Relaxed structures: Lu2S2Te

In Lu2S2Te, every Lu atom was replaced by Y, La or Ce. Each began in the structure of Lu2S2Te, and the atoms and the lattice relaxed within its symmetry.

Lu2S2Te (P-3m1), relaxed in LDA (GPAW):
{"group": "P-3m1", "cell": {"a": 4.283, "c": 7.409}, "sites": [["Lu", "2d", "1/3", "2/3", 0.2668], ["S", "2d", "1/3", "2/3", 0.6327], ["Te", "1a", 0, 0, 0]]}

Lu2S2Te (P-3m1), relaxed in HSE06 (VASP):
{"group": "P-3m1", "cell": {"a": 4.391, "c": 7.6}, "sites": [["Lu", "2d", "1/3", "2/3", 0.2687], ["S", "2d", "1/3", "2/3", 0.6338], ["Te", "1a", 0, 0, 0]]}

Lu2S2Te (P-3m1), relaxed in r2SCANh (VASP):
{"group": "P-3m1", "cell": {"a": 4.383, "c": 7.61}, "sites": [["Lu", "2d", "1/3", "2/3", 0.2698], ["S", "2d", "1/3", "2/3", 0.6335], ["Te", "1a", 0, 0, 0]]}

Y2S2Te (P-3m1), relaxed in PBEsol (VASP):
{"group": "P-3m1", "cell": {"a": 4.431, "c": 7.53}, "sites": [["S", "2d", "1/3", "2/3", 0.6344], ["Te", "1a", 0, 0, 0], ["Y", "2d", "1/3", "2/3", 0.2677]]}

Y2S2Te (P-3m1), relaxed in LDA (GPAW):
{"group": "P-3m1", "cell": {"a": 4.386, "c": 7.449}, "sites": [["S", "2d", "1/3", "2/3", 0.6341], ["Te", "1a", 0, 0, 0], ["Y", "2d", "1/3", "2/3", 0.2668]]}

Y2S2Te (P-3m1), relaxed in HSE06 (VASP):
{"group": "P-3m1", "cell": {"a": 4.467, "c": 7.625}, "sites": [["S", "2d", "1/3", "2/3", 0.6346], ["Te", "1a", 0, 0, 0], ["Y", "2d", "1/3", "2/3", 0.2689]]}

Y2S2Te (P-3m1), relaxed in r2SCANh (VASP):
{"group": "P-3m1", "cell": {"a": 4.472, "c": 7.659}, "sites": [["S", "2d", "1/3", "2/3", 0.6344], ["Te", "1a", 0, 0, 0], ["Y", "2d", "1/3", "2/3", 0.2687]]}

La2S2Te (P-3m1), relaxed in PBEsol (VASP):
{"group": "P-3m1", "cell": {"a": 4.68, "c": 7.675}, "sites": [["La", "2d", "1/3", "2/3", 0.2656], ["S", "2d", "1/3", "2/3", 0.6372], ["Te", "1a", 0, 0, 0]]}

La2S2Te (P-3m1), relaxed in HSE06 (VASP):
{"group": "P-3m1", "cell": {"a": 4.724, "c": 7.81}, "sites": [["La", "2d", "1/3", "2/3", 0.2671], ["S", "2d", "1/3", "2/3", 0.6365], ["Te", "1a", 0, 0, 0]]}

La2S2Te (P-3m1), relaxed in r2SCANh (VASP):
{"group": "P-3m1", "cell": {"a": 4.732, "c": 7.843}, "sites": [["La", "2d", "1/3", "2/3", 0.2669], ["S", "2d", "1/3", "2/3", 0.6361], ["Te", "1a", 0, 0, 0]]}

Ce2S2Te (P-3m1), spin-polarized, relaxed in PBEsol (VASP):
{"group": "P-3m1", "cell": {"a": 4.568, "c": 7.51}, "sites": [["Ce", "2d", "1/3", "2/3", 0.2645], ["S", "2d", "1/3", "2/3", 0.6377], ["Te", "1a", 0, 0, 0]]}

Ce2S2Te (P-3m1), spin-polarized, relaxed in r2SCAN (VASP):
{"group": "P-3m1", "cell": {"a": 4.655, "c": 7.794}, "sites": [["Ce", "2d", "1/3", "2/3", 0.2685], ["S", "2d", "1/3", "2/3", 0.6334], ["Te", "1a", 0, 0, 0]]}

Ce2S2Te (P-3m1), held on the lattice of Lu2S2Te, spin-polarized, relaxed in PBEsol (VASP):
{"group": "P-3m1", "cell": {"a": 4.332, "c": 7.495}, "sites": [["Ce", "2d", "1/3", "2/3", 0.2569], ["S", "2d", "1/3", "2/3", 0.6287], ["Te", "1a", 0, 0, 0]]}

Ce2S2Te (P-3m1), held on the lattice of Lu2S2Te, spin-polarized, relaxed in r2SCAN (VASP):
{"group": "P-3m1", "cell": {"a": 4.38, "c": 7.601}, "sites": [["Ce", "2d", "1/3", "2/3", 0.2581], ["S", "2d", "1/3", "2/3", 0.6295], ["Te", "1a", 0, 0, 0]]}

Ce2S2Te (P-3m1), held on the lattice of Lu2S2Te, spin-polarized, relaxed in r2SCANh (VASP):
{"group": "P-3m1", "cell": {"a": 4.384, "c": 7.607}, "sites": [["Ce", "2d", "1/3", "2/3", 0.2587], ["S", "2d", "1/3", "2/3", 0.6296], ["Te", "1a", 0, 0, 0]]}
